Relaxed surfaces of Mn3O4 (I41/amd)

Miller indices refer to the conventional cell with roughly a = 5.8 Å, c = 9.5 Å. A slab's termination, or an adsorbate's site, needn't be the most stable one. Unless it was free, the lattice is the bulk crystal's, which may come from another functional.

A (001) slab (24 Mn and 32 O atoms), relaxed in r2SCAN+U with the first 26 atoms held:
56
Lattice="8.1374 0 0 0 8.2118 0 0 0 23.7583" pbc="T T F"
O 4.178 0.104 9.365
O 5.994 1.923 9.368
Mn 4.072 2.037 9.449
Mn 2.038 4.09 9.435
O 0.11 4.21 9.365
O 1.925 6.029 9.368
Mn 0.004 6.143 9.449
Mn 6.107 8.196 9.435
O 2.144 2.157 9.52
O 3.959 3.976 9.516
O 6.213 6.263 9.52
O 8.028 8.081 9.516
Mn 7.112 3.079 10.627
Mn 3.043 7.185 10.627
O 3.959 2.183 11.738
O 2.144 4.002 11.734
O 8.028 6.289 11.738
O 6.213 8.108 11.734
Mn 0.004 0.016 11.805
Mn 2.038 2.069 11.818
Mn 4.072 4.122 11.805
Mn 6.107 6.175 11.818
O 1.925 0.13 11.885
O 0.11 1.949 11.889
O 5.994 4.236 11.885
O 4.178 6.055 11.889
Mn 6.391 6.457 6.644
O 6.281 4.155 7.016
O 4.13 6.348 7.018
O 6.02 0.154 7.071
O 8.005 2.253 7.103
Mn 0.092 4.123 7.146
O 0.146 6.058 7.067
O 2.222 8.066 7.116
Mn 4.092 0.086 7.162
O 4.277 1.951 7.239
Mn 6.128 2.156 7.163
O 1.946 4.323 7.235
Mn 2.132 6.189 7.165
Mn 1.021 1.039 8.193
Mn 5.007 5.052 8.311
Mn 0.937 5.213 12.943
Mn 5.091 1.01 13.06
O 0.204 0.101 14.016
O 6.015 5.944 14.02
Mn 0.022 1.964 14.093
O 6.292 2.196 14.138
Mn 6.201 4.075 14.091
Mn 4.162 6.142 14.109
Mn 2.059 8.108 14.093
O 1.949 1.897 14.19
O 0.063 3.915 14.236
O 4.217 4.208 14.193
O 2.214 6.106 14.239
O 3.937 8.011 14.152
Mn 2.322 3.807 14.602

A (001) slab with OH added as an adsorbate (1 H, 24 Mn and 33 O atoms, net moment 1 μB), relaxed in r2SCAN+U with the first 15 atoms held:
58
Lattice="8.1374 0 0 0 8.2118 0 0 0 23.7583" pbc="T T F"
Mn 6.391 6.457 6.65
O 6.281 4.155 7.022
O 4.13 6.348 7.024
O 6.02 0.154 7.077
O 8.005 2.253 7.109
O 0.146 6.058 7.073
O 2.222 8.066 7.122
Mn 4.092 0.086 7.168
O 4.277 1.951 7.245
Mn 6.128 2.156 7.169
Mn 0.092 4.123 7.152
O 1.946 4.323 7.241
Mn 2.132 6.189 7.171
Mn 1.021 1.039 8.199
Mn 5.007 5.052 8.317
Mn 2.063 4.081 9.346
O 6.259 6.301 9.283
Mn 6.147 0.007 9.443
O 4.226 0.102 9.391
Mn 4.091 2.034 9.436
O 6.02 1.953 9.4
O 0.134 4.237 9.399
O 1.967 6.028 9.399
Mn 0.046 6.171 9.425
O 2.164 2.167 9.513
O 8.052 8.1 9.464
O 3.955 3.973 9.596
Mn 7.139 3.109 10.643
Mn 3.112 7.171 10.619
O 7.999 6.317 11.596
O 3.99 2.15 11.749
O 6.216 8.103 11.7
Mn 0.013 0.036 11.765
O 1.949 0.106 11.804
O 0.165 1.955 11.801
Mn 2.083 2.038 11.766
Mn 4.131 4.075 11.836
O 4.214 6.007 11.835
Mn 6.126 6.184 11.902
O 6.076 4.212 11.976
O 2.2 3.955 12.058
Mn 0.854 5.318 12.922
Mn 5.094 0.977 13.043
O 0.2 0.076 13.923
Mn 0.035 1.956 14.026
O 6.302 2.198 14.039
O 6.04 5.943 13.991
O 0.054 3.898 14.091
O 4.258 4.19 14.076
Mn 4.172 6.123 14.097
O 3.945 7.988 14.133
Mn 2.063 8.086 14.063
O 1.944 1.843 14.177
Mn 6.217 4.067 14.172
O 2.228 6.098 14.191
Mn 2.339 3.781 14.362
O 6.2 4.087 15.967
H 5.925 3.203 16.247

A (001) slab with OH added as an adsorbate (1 H, 24 Mn and 33 O atoms, net moment 1 μB), relaxed in r2SCAN+U with the first 15 atoms held:
58
Lattice="8.1374 0 0 0 8.2118 0 0 0 23.7583" pbc="T T F"
Mn 6.391 6.457 6.65
O 6.281 4.155 7.022
O 4.13 6.348 7.024
O 6.02 0.154 7.077
O 8.005 2.253 7.109
O 0.146 6.058 7.073
O 2.222 8.066 7.122
Mn 4.092 0.086 7.168
O 4.277 1.951 7.245
Mn 6.128 2.156 7.169
Mn 0.092 4.123 7.152
O 1.946 4.323 7.241
Mn 2.132 6.189 7.171
Mn 1.021 1.039 8.199
Mn 5.007 5.052 8.317
Mn 2.063 4.08 9.346
O 6.258 6.3 9.29
Mn 6.147 0.007 9.445
O 4.225 0.102 9.391
Mn 4.091 2.034 9.435
O 6.02 1.953 9.4
O 0.133 4.237 9.399
O 1.966 6.029 9.399
Mn 0.046 6.171 9.426
O 2.163 2.166 9.514
O 8.052 8.099 9.464
O 3.954 3.973 9.594
Mn 7.139 3.108 10.643
Mn 3.113 7.17 10.617
O 8 6.317 11.596
O 6.217 8.104 11.702
Mn 0.014 0.036 11.763
O 1.95 0.105 11.803
O 0.166 1.955 11.801
Mn 2.085 2.038 11.766
O 3.992 2.15 11.75
Mn 4.132 4.076 11.836
O 4.215 6.007 11.836
Mn 6.127 6.184 11.901
O 6.076 4.211 11.978
O 2.201 3.956 12.053
Mn 0.853 5.318 12.922
Mn 5.097 0.984 13.046
O 0.203 0.076 13.925
Mn 0.04 1.955 14.023
O 6.038 5.943 13.991
O 6.305 2.203 14.05
O 0.065 3.897 14.099
O 4.255 4.188 14.075
Mn 4.171 6.124 14.093
O 3.949 7.989 14.13
Mn 2.066 8.085 14.061
O 1.949 1.841 14.174
Mn 6.211 4.069 14.176
O 2.227 6.101 14.189
Mn 2.333 3.782 14.365
O 6.188 4.099 15.971
H 6.024 3.194 16.265

A (001) slab with O added as an adsorbate (24 Mn and 33 O atoms), relaxed in r2SCAN+U with the first 15 atoms held:
57
Lattice="8.1374 0 0 0 8.2118 0 0 0 23.7583" pbc="T T F"
Mn 6.391 6.457 6.65
O 6.281 4.155 7.022
O 4.13 6.348 7.024
O 6.02 0.154 7.077
O 8.005 2.253 7.109
O 0.146 6.058 7.073
O 2.222 8.066 7.122
Mn 4.092 0.086 7.168
O 4.277 1.951 7.245
Mn 6.128 2.156 7.169
Mn 0.092 4.123 7.152
O 1.946 4.323 7.241
Mn 2.132 6.189 7.171
Mn 1.021 1.039 8.199
Mn 5.007 5.052 8.317
Mn 6.127 0.008 9.43
O 4.203 0.09 9.399
O 6.009 1.947 9.376
Mn 4.076 2.025 9.429
Mn 2.053 4.079 9.378
O 0.133 4.243 9.388
O 1.956 6.039 9.405
O 6.255 6.282 9.365
O 2.152 2.151 9.517
Mn 0.052 6.159 9.478
O 8.051 8.092 9.482
O 3.943 3.966 9.567
Mn 7.147 3.106 10.603
Mn 3.037 7.204 10.664
O 6.205 8.151 11.619
Mn 0.005 0.074 11.688
O 4.002 2.152 11.734
O 0.14 1.99 11.819
Mn 2.091 2.04 11.801
Mn 4.11 4.099 11.772
O 6.026 4.271 11.802
O 4.208 6.055 11.826
Mn 6.116 6.221 11.754
O 8.013 6.37 11.777
O 1.903 0.111 11.929
O 2.236 3.933 11.939
Mn 5.175 1.045 12.985
O 7.74 0.305 13.95
Mn 0.118 6.086 13.858
Mn 8.072 2.171 14.03
Mn 2.171 4.011 14.047
Mn 6.135 4.151 14.047
O 6.129 6.044 14.002
Mn 4.198 6.209 14.042
O 1.833 1.916 14.13
O 6.212 2.327 14.089
O 4.223 4.302 14.105
O 4.052 8.089 14.106
O 0.002 4.076 14.238
O 2.286 6.193 14.212
Mn 2.208 8.162 14.196
O 0.466 7.841 14.916

A (001) slab with O added as an adsorbate (24 Mn and 33 O atoms, net moment 4 μB), relaxed in r2SCAN+U with the first 15 atoms held:
57
Lattice="8.1374 0 0 0 8.2118 0 0 0 23.7583" pbc="T T F"
Mn 6.391 6.457 6.65
O 6.281 4.155 7.022
O 4.13 6.348 7.024
O 6.02 0.154 7.077
O 8.005 2.253 7.109
O 0.146 6.058 7.073
O 2.222 8.066 7.122
Mn 4.092 0.086 7.168
O 4.277 1.951 7.245
Mn 6.128 2.156 7.169
Mn 0.092 4.123 7.152
O 1.946 4.323 7.241
Mn 2.132 6.189 7.171
Mn 1.021 1.039 8.199
Mn 5.007 5.052 8.317
Mn 2.059 4.079 9.326
O 6.264 6.31 9.278
Mn 6.146 0.004 9.445
O 4.222 0.097 9.4
O 6.014 1.938 9.387
Mn 4.083 2.029 9.439
O 0.143 4.24 9.376
O 1.971 6.031 9.399
Mn 0.051 6.174 9.435
O 2.153 2.165 9.53
O 8.055 8.105 9.48
O 3.933 3.97 9.577
Mn 7.179 3.069 10.597
Mn 3.107 7.171 10.633
O 8.029 6.299 11.607
O 3.995 2.155 11.746
O 6.015 4.254 11.657
O 6.237 8.095 11.748
Mn 0.024 0.026 11.789
O 1.958 0.109 11.834
O 0.167 1.961 11.843
Mn 2.087 2.047 11.794
Mn 4.146 4.088 11.798
O 4.212 6.02 11.87
Mn 6.138 6.15 11.869
O 2.217 3.956 12.173
Mn 0.786 5.318 13.031
Mn 5.118 1.024 13.056
O 0.224 0.079 13.958
O 6.12 5.841 13.987
Mn 0.027 1.97 14.052
O 6.29 2.262 14.093
O 4.356 4.182 14.15
Mn 4.222 6.116 14.065
O 3.981 7.985 14.114
Mn 2.09 8.092 14.068
O 1.945 1.851 14.205
O 8.1 3.911 14.188
O 2.271 6.094 14.2
Mn 2.437 3.764 14.354
Mn 6.213 4.063 14.601
O 6.209 4.095 16.138

A (001) slab with O added as an adsorbate (24 Mn and 33 O atoms, net moment 2 μB), relaxed in r2SCAN+U with the first 15 atoms held:
57
Lattice="8.1374 0 0 0 8.2118 0 0 0 23.7583" pbc="T T F"
Mn 6.391 6.457 6.65
O 6.281 4.155 7.022
O 4.13 6.348 7.024
O 6.02 0.154 7.077
O 8.005 2.253 7.109
O 0.146 6.058 7.073
O 2.222 8.066 7.122
Mn 4.092 0.086 7.168
O 4.277 1.951 7.245
Mn 6.128 2.156 7.169
Mn 0.092 4.123 7.152
O 1.946 4.323 7.241
Mn 2.132 6.189 7.171
Mn 1.021 1.039 8.199
Mn 5.007 5.052 8.317
Mn 2.059 4.078 9.329
O 6.257 6.304 9.307
Mn 6.146 0.006 9.444
O 4.222 0.097 9.401
O 6.014 1.938 9.385
Mn 4.083 2.03 9.438
O 0.142 4.24 9.376
O 1.97 6.031 9.398
Mn 0.051 6.174 9.437
O 2.154 2.164 9.526
O 8.053 8.103 9.476
O 3.932 3.971 9.575
Mn 7.181 3.066 10.596
Mn 3.104 7.17 10.633
O 6.009 4.252 11.647
O 8.025 6.299 11.608
O 3.998 2.155 11.747
O 6.236 8.093 11.741
Mn 0.025 0.028 11.793
O 1.954 0.114 11.819
O 0.173 1.967 11.844
Mn 2.091 2.05 11.796
Mn 4.138 4.085 11.809
Mn 6.131 6.15 11.826
O 4.21 6.019 11.878
O 2.217 3.954 12.154
Mn 5.116 1.021 13.045
Mn 0.797 5.293 13.006
O 0.212 0.092 13.946
O 6.122 5.776 13.944
O 6.31 2.333 13.996
Mn 0.066 1.98 14.057
Mn 4.185 6.111 14.072
O 3.992 7.983 14.11
Mn 2.09 8.092 14.071
O 1.967 1.828 14.207
O 4.287 4.197 14.222
O 2.254 6.125 14.184
O 0.124 3.898 14.295
Mn 2.359 3.772 14.435
Mn 6.21 4.067 14.538
O 6.204 4.091 16.118

A (001) slab with O2H added as an adsorbate (1 H, 24 Mn and 34 O atoms, net moment 1 μB), relaxed in r2SCAN+U with the first 15 atoms held:
59
Lattice="8.1374 0 0 0 8.2118 0 0 0 23.7583" pbc="T T F"
Mn 6.391 6.457 6.65
O 6.281 4.155 7.022
O 4.13 6.348 7.024
O 6.02 0.154 7.077
O 8.005 2.253 7.109
O 0.146 6.058 7.073
O 2.222 8.066 7.122
Mn 4.092 0.086 7.168
O 4.277 1.951 7.245
Mn 6.128 2.156 7.169
Mn 0.092 4.123 7.152
O 1.946 4.323 7.241
Mn 2.132 6.189 7.171
Mn 1.021 1.039 8.199
Mn 5.007 5.052 8.317
Mn 2.063 4.08 9.341
O 6.258 6.299 9.293
Mn 6.148 0.006 9.445
O 4.225 0.102 9.392
Mn 4.09 2.034 9.436
O 6.019 1.952 9.399
O 0.135 4.237 9.399
O 1.966 6.028 9.399
Mn 0.046 6.171 9.429
O 2.163 2.167 9.515
O 8.053 8.099 9.463
O 3.952 3.974 9.597
Mn 7.145 3.1 10.64
Mn 3.107 7.175 10.618
O 8.006 6.316 11.603
O 3.992 2.156 11.75
O 6.222 8.105 11.697
Mn 0.016 0.038 11.776
O 1.951 0.107 11.813
O 0.171 1.958 11.81
Mn 2.084 2.039 11.773
Mn 4.131 4.08 11.827
O 4.212 6.011 11.833
Mn 6.129 6.186 11.889
O 6.071 4.215 11.954
O 2.203 3.955 12.087
Mn 0.854 5.311 12.935
Mn 5.098 0.982 13.041
O 0.204 0.078 13.944
Mn 0.035 1.962 14.049
O 6.315 2.199 14.009
O 6.044 5.956 13.974
O 0.028 3.922 14.127
O 4.278 4.206 14.093
Mn 4.174 6.134 14.084
O 3.947 7.996 14.127
Mn 2.066 8.092 14.068
O 1.945 1.846 14.191
Mn 6.217 4.067 14.157
O 2.228 6.106 14.199
Mn 2.37 3.766 14.377
O 6.008 4.094 15.995
O 7.173 3.873 16.758
H 7.484 4.778 16.901

A (001) slab with O2H added as an adsorbate (1 H, 24 Mn and 34 O atoms, net moment 1 μB), relaxed in r2SCAN+U with the first 15 atoms held:
59
Lattice="8.1374 0 0 0 8.2118 0 0 0 23.7583" pbc="T T F"
Mn 6.391 6.457 6.65
O 6.281 4.155 7.022
O 4.13 6.348 7.024
O 6.02 0.154 7.077
O 8.005 2.253 7.109
O 0.146 6.058 7.073
O 2.222 8.066 7.122
Mn 4.092 0.086 7.168
O 4.277 1.951 7.245
Mn 6.128 2.156 7.169
Mn 0.092 4.123 7.152
O 1.946 4.323 7.241
Mn 2.132 6.189 7.171
Mn 1.021 1.039 8.199
Mn 5.007 5.052 8.317
Mn 2.063 4.081 9.342
O 6.259 6.3 9.284
Mn 6.148 0.006 9.444
O 4.225 0.102 9.39
Mn 4.092 2.034 9.436
O 6.02 1.953 9.399
O 0.135 4.237 9.399
O 1.967 6.028 9.4
Mn 0.046 6.171 9.43
O 2.164 2.167 9.515
O 8.053 8.099 9.466
O 3.954 3.974 9.597
Mn 7.145 3.1 10.643
Mn 3.11 7.173 10.618
O 8.003 6.318 11.602
O 3.989 2.154 11.745
O 6.217 8.103 11.693
Mn 0.015 0.04 11.773
O 1.952 0.105 11.811
O 0.174 1.954 11.801
Mn 2.082 2.036 11.762
Mn 4.131 4.078 11.829
O 4.213 6.008 11.834
Mn 6.128 6.187 11.9
O 6.076 4.217 11.963
O 2.204 3.953 12.078
Mn 0.856 5.321 12.934
Mn 5.084 0.969 13.032
O 0.201 0.067 13.931
O 6.307 2.196 13.961
O 6.043 5.941 13.988
Mn 0.027 1.948 14.07
O 0.04 3.911 14.103
Mn 6.227 4.049 14.131
O 4.28 4.197 14.09
Mn 4.175 6.126 14.087
O 3.943 7.988 14.128
Mn 2.061 8.085 14.069
O 1.938 1.836 14.203
O 2.23 6.095 14.202
Mn 2.369 3.758 14.349
O 6.163 4.03 15.968
O 7.119 3.154 16.554
H 7.773 3.794 16.867

A (001) slab with O2H added as an adsorbate (1 H, 24 Mn and 34 O atoms, net moment 1 μB), relaxed in r2SCAN+U with the first 15 atoms held:
59
Lattice="8.1374 0 0 0 8.2118 0 0 0 23.7583" pbc="T T F"
Mn 6.391 6.457 6.65
O 6.281 4.155 7.022
O 4.13 6.348 7.024
O 6.02 0.154 7.077
O 8.005 2.253 7.109
O 0.146 6.058 7.073
O 2.222 8.066 7.122
Mn 4.092 0.086 7.168
O 4.277 1.951 7.245
Mn 6.128 2.156 7.169
Mn 0.092 4.123 7.152
O 1.946 4.323 7.241
Mn 2.132 6.189 7.171
Mn 1.021 1.039 8.199
Mn 5.007 5.052 8.317
Mn 2.061 4.08 9.344
O 6.258 6.298 9.297
Mn 6.148 0.005 9.444
O 4.225 0.102 9.391
Mn 4.088 2.033 9.434
O 6.018 1.95 9.398
O 0.133 4.237 9.397
O 1.966 6.029 9.399
Mn 0.046 6.17 9.434
O 2.16 2.166 9.515
O 8.054 8.098 9.467
O 3.951 3.973 9.59
Mn 7.143 3.101 10.636
Mn 3.102 7.18 10.617
O 8.011 6.31 11.613
O 3.984 2.157 11.743
O 6.224 8.1 11.695
Mn 0.018 0.032 11.777
O 1.95 0.112 11.816
O 0.16 1.956 11.816
Mn 2.077 2.046 11.775
Mn 4.121 4.085 11.821
O 4.216 6.02 11.826
O 6.067 4.211 11.948
Mn 6.132 6.18 11.889
O 2.191 3.958 12.066
Mn 5.088 0.975 13.014
Mn 0.848 5.296 12.958
O 0.201 0.079 13.94
Mn 0.024 1.959 14.041
O 6.286 2.178 14.044
O 4.265 4.213 14.03
O 6.043 5.942 13.985
O 0.015 3.903 14.141
Mn 4.173 6.142 14.074
O 3.948 8.007 14.138
Mn 2.062 8.094 14.075
O 1.934 1.849 14.198
Mn 6.187 4.061 14.155
O 2.232 6.111 14.197
Mn 2.382 3.761 14.424
O 6.117 4.022 15.991
H 5.443 2.284 16.21
O 5.097 3.16 16.452

A (001) slab with O2H added as an adsorbate (1 H, 24 Mn and 34 O atoms, net moment 1 μB), relaxed in r2SCAN+U with the first 15 atoms held:
59
Lattice="8.1374 0 0 0 8.2118 0 0 0 23.7583" pbc="T T F"
Mn 6.391 6.457 6.65
O 6.281 4.155 7.022
O 4.13 6.348 7.024
O 6.02 0.154 7.077
O 8.005 2.253 7.109
O 0.146 6.058 7.073
O 2.222 8.066 7.122
Mn 4.092 0.086 7.168
O 4.277 1.951 7.245
Mn 6.128 2.156 7.169
Mn 0.092 4.123 7.152
O 1.946 4.323 7.241
Mn 2.132 6.189 7.171
Mn 1.021 1.039 8.199
Mn 5.007 5.052 8.317
Mn 2.061 4.08 9.343
O 6.258 6.298 9.296
Mn 6.148 0.005 9.445
O 4.225 0.102 9.391
Mn 4.088 2.034 9.434
O 6.018 1.951 9.398
O 0.134 4.237 9.397
O 1.966 6.029 9.399
Mn 0.047 6.17 9.433
O 2.16 2.167 9.514
O 8.053 8.098 9.468
O 3.95 3.973 9.59
Mn 7.143 3.102 10.636
Mn 3.103 7.179 10.617
O 8.011 6.311 11.612
O 3.985 2.158 11.744
O 6.224 8.101 11.696
Mn 0.019 0.033 11.776
O 1.951 0.113 11.815
O 0.161 1.957 11.815
Mn 2.078 2.047 11.777
Mn 4.121 4.086 11.822
O 4.217 6.019 11.827
O 6.067 4.212 11.947
Mn 6.132 6.181 11.891
O 2.193 3.959 12.068
Mn 5.088 0.977 13.015
Mn 0.847 5.299 12.957
O 0.203 0.078 13.937
Mn 0.027 1.958 14.04
O 4.267 4.211 14.038
O 6.045 5.943 13.988
O 6.287 2.176 14.053
O 0.02 3.902 14.135
Mn 4.175 6.14 14.078
O 3.951 8.005 14.138
Mn 2.065 8.091 14.075
O 1.937 1.847 14.193
Mn 6.189 4.061 14.157
O 2.232 6.11 14.196
Mn 2.376 3.763 14.419
O 6.134 4.005 15.988
H 5.491 2.252 16.143
O 5.143 3.108 16.449

A (001) slab with OH added as an adsorbate (1 H, 24 Mn and 33 O atoms, net moment 1 μB), relaxed in r2SCAN+U with the first 15 atoms held:
58
Lattice="8.1374 0 0 0 8.2118 0 0 0 23.7583" pbc="T T F"
Mn 6.391 6.457 6.65
O 6.281 4.155 7.022
O 4.13 6.348 7.024
O 6.02 0.154 7.077
O 8.005 2.253 7.109
O 0.146 6.058 7.073
O 2.222 8.066 7.122
Mn 4.092 0.086 7.168
O 4.277 1.951 7.245
Mn 6.128 2.156 7.169
Mn 0.092 4.123 7.152
O 1.946 4.323 7.241
Mn 2.132 6.189 7.171
Mn 1.021 1.039 8.199
Mn 5.007 5.052 8.317
Mn 2.06 4.075 9.345
O 6.262 6.305 9.283
Mn 6.146 0.005 9.446
O 4.217 0.095 9.406
O 6.013 1.943 9.387
Mn 4.083 2.024 9.435
O 0.14 4.241 9.384
O 1.97 6.034 9.408
Mn 0.052 6.177 9.425
O 2.157 2.155 9.529
O 8.059 8.105 9.474
O 3.943 3.964 9.576
Mn 7.17 3.074 10.602
Mn 3.075 7.2 10.651
O 7.997 6.318 11.593
O 6.227 8.12 11.7
Mn 0.016 0.031 11.805
O 0.17 1.954 11.819
Mn 2.095 2.029 11.816
O 4 2.163 11.755
Mn 4.126 4.089 11.782
O 6.04 4.234 11.804
O 4.207 6.013 11.813
Mn 6.117 6.19 11.85
O 1.966 0.078 11.959
O 2.202 3.955 12.054
Mn 0.825 5.276 12.906
Mn 5.127 1.013 13.05
O 0.204 0.086 13.944
O 6.043 5.965 13.967
Mn 4.162 6.151 14.049
O 3.929 8.012 14.033
O 1.96 1.86 14.067
Mn 0.041 1.968 14.058
O 6.317 2.202 14.111
Mn 6.226 4.082 14.082
O 2.218 6.141 14.063
Mn 2.057 8.105 14.148
O 0.076 3.913 14.2
O 4.275 4.228 14.182
Mn 2.361 3.779 14.363
O 2.005 8.087 15.945
H 1.114 7.802 16.187

A (001) slab with O added as an adsorbate (24 Mn and 33 O atoms, net moment 2 μB), relaxed in r2SCAN+U with the first 15 atoms held:
57
Lattice="8.1374 0 0 0 8.2118 0 0 0 23.7583" pbc="T T F"
Mn 6.391 6.457 6.65
O 6.281 4.155 7.022
O 4.13 6.348 7.024
O 6.02 0.154 7.077
O 8.005 2.253 7.109
O 0.146 6.058 7.073
O 2.222 8.066 7.122
Mn 4.092 0.086 7.168
O 4.277 1.951 7.245
Mn 6.128 2.156 7.169
Mn 0.092 4.123 7.152
O 1.946 4.323 7.241
Mn 2.132 6.189 7.171
Mn 1.021 1.039 8.199
Mn 5.007 5.052 8.317
Mn 2.061 4.077 9.329
O 6.256 6.299 9.305
Mn 6.145 0.005 9.445
O 4.226 0.098 9.391
O 6.016 1.944 9.394
Mn 4.083 2.032 9.437
O 0.136 4.234 9.388
O 1.965 6.026 9.394
Mn 0.046 6.166 9.436
O 2.159 2.176 9.505
O 8.048 8.099 9.472
O 3.944 3.974 9.59
Mn 7.174 3.072 10.62
Mn 3.108 7.169 10.616
O 8.019 6.299 11.613
Mn 0.055 0.03 11.75
O 1.942 0.135 11.687
O 6.245 8.108 11.736
Mn 2.092 2.027 11.826
O 4.003 2.162 11.75
Mn 4.121 4.086 11.805
O 6.037 4.23 11.816
O 0.165 1.956 11.864
O 4.203 6.012 11.853
Mn 6.131 6.184 11.871
O 2.213 3.95 12.157
Mn 5.106 1.01 13.039
Mn 0.861 5.343 12.999
O 0.371 0.023 13.933
O 6.042 5.957 13.982
O 3.825 8.015 14.003
Mn 0.072 1.947 14.059
O 6.338 2.161 14.102
Mn 6.24 4.058 14.092
Mn 4.161 6.123 14.072
O 1.98 1.841 14.202
O 0.069 3.888 14.2
O 4.3 4.212 14.214
O 2.241 6.095 14.269
Mn 2.374 3.773 14.43
Mn 2.078 8.103 14.508
O 2.045 8.122 16.088

A (001) slab with O2H added as an adsorbate (1 H, 24 Mn and 34 O atoms, net moment 1 μB), relaxed in r2SCAN+U with the first 15 atoms held:
59
Lattice="8.1374 0 0 0 8.2118 0 0 0 23.7583" pbc="T T F"
Mn 6.391 6.457 6.65
O 6.281 4.155 7.022
O 4.13 6.348 7.024
O 6.02 0.154 7.077
O 8.005 2.253 7.109
O 0.146 6.058 7.073
O 2.222 8.066 7.122
Mn 4.092 0.086 7.168
O 4.277 1.951 7.245
Mn 6.128 2.156 7.169
Mn 0.092 4.123 7.152
O 1.946 4.323 7.241
Mn 2.132 6.189 7.171
Mn 1.021 1.039 8.199
Mn 5.007 5.052 8.317
Mn 2.06 4.075 9.344
O 6.263 6.304 9.284
Mn 6.147 0.005 9.445
O 4.218 0.095 9.406
O 6.013 1.943 9.387
Mn 4.082 2.025 9.434
O 0.14 4.24 9.386
O 1.97 6.034 9.408
Mn 0.052 6.177 9.426
O 2.156 2.156 9.529
O 8.06 8.105 9.475
O 3.942 3.965 9.576
Mn 7.171 3.074 10.604
Mn 3.079 7.196 10.65
O 7.999 6.318 11.594
O 3.996 2.167 11.749
O 6.231 8.117 11.694
Mn 0.016 0.031 11.808
O 0.168 1.953 11.826
Mn 2.092 2.031 11.819
Mn 4.123 4.092 11.783
O 6.039 4.229 11.81
O 4.212 6.01 11.807
O 1.967 0.083 11.95
Mn 6.117 6.186 11.854
O 2.198 3.951 12.064
Mn 0.804 5.264 12.915
Mn 5.14 1.028 13.023
O 0.217 0.084 13.943
O 6.044 5.958 13.975
O 2.22 6.146 14.016
O 3.948 8.017 13.996
O 1.961 1.848 14.103
Mn 0.045 1.956 14.074
O 6.316 2.193 14.126
Mn 6.226 4.075 14.093
Mn 4.167 6.145 14.073
Mn 2.072 8.078 14.104
O 0.076 3.902 14.213
O 4.275 4.222 14.195
Mn 2.358 3.776 14.367
O 2.055 8.007 15.939
O 3.126 7.23 16.465
H 3.838 7.886 16.511

A (001) slab (24 Mn and 32 O atoms), relaxed in r2SCAN+U with the first 15 atoms held:
56
Lattice="8.1374 0 0 0 8.2118 0 0 0 23.7583" pbc="T T F"
Mn 6.391 6.457 6.65
O 6.281 4.155 7.022
O 4.13 6.348 7.024
O 6.02 0.154 7.077
O 8.005 2.253 7.109
O 0.146 6.058 7.073
O 2.222 8.066 7.122
Mn 4.092 0.086 7.168
O 4.277 1.951 7.245
Mn 6.128 2.156 7.169
Mn 0.092 4.123 7.152
O 1.946 4.323 7.241
Mn 2.132 6.189 7.171
Mn 1.021 1.039 8.199
Mn 5.007 5.052 8.317
Mn 2.062 4.077 9.332
O 6.261 6.301 9.288
Mn 6.149 0.005 9.444
O 4.225 0.098 9.397
O 6.016 1.945 9.39
Mn 4.087 2.029 9.439
O 0.14 4.238 9.387
O 1.97 6.028 9.4
Mn 0.05 6.172 9.435
O 2.16 2.165 9.525
O 8.056 8.1 9.471
O 3.944 3.97 9.587
Mn 7.17 3.076 10.613
Mn 3.109 7.171 10.628
O 8.011 6.307 11.614
O 6.231 8.109 11.709
Mn 0.023 0.033 11.786
O 1.957 0.106 11.818
O 0.171 1.959 11.835
Mn 2.09 2.041 11.797
O 3.998 2.16 11.765
Mn 4.125 4.085 11.814
O 6.038 4.228 11.816
O 4.208 6.012 11.859
Mn 6.126 6.183 11.878
O 2.209 3.956 12.135
Mn 0.827 5.327 13
Mn 5.121 0.99 13.063
O 0.228 0.056 13.951
O 6.075 5.935 13.996
Mn 0.06 1.932 14.078
O 6.332 2.168 14.117
Mn 6.252 4.045 14.097
Mn 4.202 6.116 14.106
O 3.974 7.981 14.136
Mn 2.094 8.073 14.073
O 1.971 1.82 14.194
O 0.083 3.888 14.22
O 4.309 4.196 14.216
O 2.253 6.102 14.215
Mn 2.382 3.76 14.378
